Crystal record: In4S2Te3Se (P1)

This crystal was modelled from In2STe2 (Imm2; itself a constructed crystal) by replacing 25% of the Te by Se in an ordered pattern.

Our DFT code relaxed the cell in r2SCAN, with our DFT code's soft PAW datasets, plane waves to 500 eV, Gaussian smearing of 0.02 eV. That geometry also served for the hybrid HSE06 (VASP). A copy was also relaxed with PBEsol (our DFT code).

Computing times, on virtual CPUs of a shared Intel Xeon server
Method | k-points | One run
r2SCAN (our DFT code) | 4×4×3 | 2.2 min on 2 CPUs
PBEsol (our DFT code) | 4×4×3 | 2.1 min on 1 CPU
r2SCANh (VASP) | 2×2×2 | not given
HSE06 (VASP) | 2×2×2 | not given
One run is the wall time to compute the 10-atom cell from scratch, at fixed geometry with those k-points, plus any analysis of its bands, orbitals and charges, which differs between methods.

Spin-orbit coupling is left out of the properties listed below, though the crystal holds Te. The formation energy's elemental references include the S8 molecule.

The crystal is triclinic (P1). Its primitive cell in JSON:
{"lattice_angstrom": [[2.1601, 6.2888, 2.9446], [-2.1591, 6.3497, -3.0759], [-4.3216, -0.0616, 6.0222]], "species": ["S", "S", "In", "In", "In", "In", "Se", "Te", "Te", "Te"], "fractional": [[0.8753, 0.1231, 0.8854], [0.3809, 0.6123, 0.3754], [0.3395, 0.3447, 0.495], [0.8512, 0.8484, 0.0039], [0.1508, 0.1549, 0.0079], [0.6581, 0.6444, 0.4969], [0.0463, 0.2696, 0.3884], [0.5501, 0.7444, 0.9024], [0.2554, 0.4466, 0.8974], [0.7516, 0.9524, 0.4064]]}

Band gap (eV): r2SCAN gives 1.41, HSE06 gives 1.85, PBEsol gives 0.85
Formation energy (eV/atom): r2SCAN gives −0.564, PBEsol gives −0.372
Volume per atom (Å³): r2SCAN gives 32.88, PBEsol gives 31.07
Mean static permittivity: r2SCAN gives 11.9

In r2SCAN the gap is direct in this ordered cell.

At 0 K, r2SCAN finds no imaginary vibration at the zone centre. Its r2SCAN energy of mixing from In2STe2 and In2SSe2 in the Imm2 structure is +5 meV/atom.